Relaxed structures: I4/mmm SnF4(001) on P4/nmm LaOF(001)

1 cell of SnF4(001) on 1 of LaOF(001), with [010] along [100]; the film is strained by −0.1% and −0.1% in the plane and +0.2% along its normal. The learned potential PET-MAD placed the film on the substrate, for up to three pairs of terminations. DFT then relaxed up to 6 Å on each side of the interface, with the rest of the substrate held and the rest of the film rigid, and the same atoms of each slab alone.

The interface (28 F, 8 La, 8 O and 5 Sn atoms), relaxed in r2SCAN+rVV10:
49
Lattice="4.0587 0 0 0 4.0587 0 0 0 56" pbc="T T F"
F 0.025 4.056 6.827
La 4.057 2.022 8.183
O 2.029 2.029 9.337
O 4.058 0.001 9.578
La 2.024 4.058 10.717
F 0 0 12.377
F 2.029 2.029 12.377
La 0 2.029 14.021
O 0 0 15.276
O 2.029 2.029 15.276
La 2.029 0 16.531
F 0 0 18.175
F 2.029 2.029 18.175
La 0 2.029 19.819
O 0 0 21.073
O 2.029 2.029 21.073
La 2.029 0 22.328
F 0 0 23.972
F 2.029 2.029 23.972
La 0 2.03 25.622
O 2.03 2.031 26.812
O 0 0.001 26.953
La 2.03 0.001 28.142
F 2.031 2.032 29.646
F 0.001 0.005 29.957
F 2.031 0.007 31.826
Sn 0.001 0.008 31.859
F 0.002 2.037 31.862
F 0.001 0.009 33.748
F 2.031 2.038 33.812
F 2.031 0.009 35.701
F 0.002 2.038 35.702
Sn 2.031 2.038 35.702
F 0.002 0.009 37.612
F 2.031 2.038 37.602
Sn 0.002 0.009 39.513
F 2.031 0.009 39.514
F 0.001 2.038 39.513
F 0.002 0.009 41.414
F 2.031 2.038 41.424
F 2.031 0.009 43.325
F 0.002 2.038 43.325
Sn 2.031 2.038 43.325
F 2.03 2.038 45.216
F 4.056 0.011 45.348
Sn 4.057 0.006 47.239
F 2.027 0.007 47.254
F 0.002 2.037 47.254
F 4.049 0.01 49.117

The strained slab of I4/mmm SnF4(001) alone (20 F and 5 Sn atoms), relaxed in r2SCAN+rVV10:
25
Lattice="4.0587 0 0 0 4.0587 0 0 0 33.6" pbc="T T F"
F 0.002 0.014 7.242
Sn 0.002 0.013 9.114
F 2.032 0.013 9.094
F 0.003 2.043 9.094
F 0.003 0.015 11.003
F 2.034 2.044 11.098
F 2.036 0.014 12.987
F 0.007 2.044 12.988
Sn 2.036 2.044 12.988
F 0.007 0.014 14.899
F 2.036 2.043 14.889
Sn 0.007 0.014 16.799
F 2.036 0.014 16.8
F 0.006 2.044 16.799
F 0.007 0.014 18.7
F 2.036 2.044 18.71
F 2.036 0.014 20.611
F 0.007 2.044 20.611
Sn 2.036 2.044 20.611
F 2.035 2.043 22.502
F 0.002 0.017 22.634
Sn 0.004 0.012 24.526
F 2.032 0.013 24.54
F 0.007 2.043 24.54
F 4.054 0.016 26.403
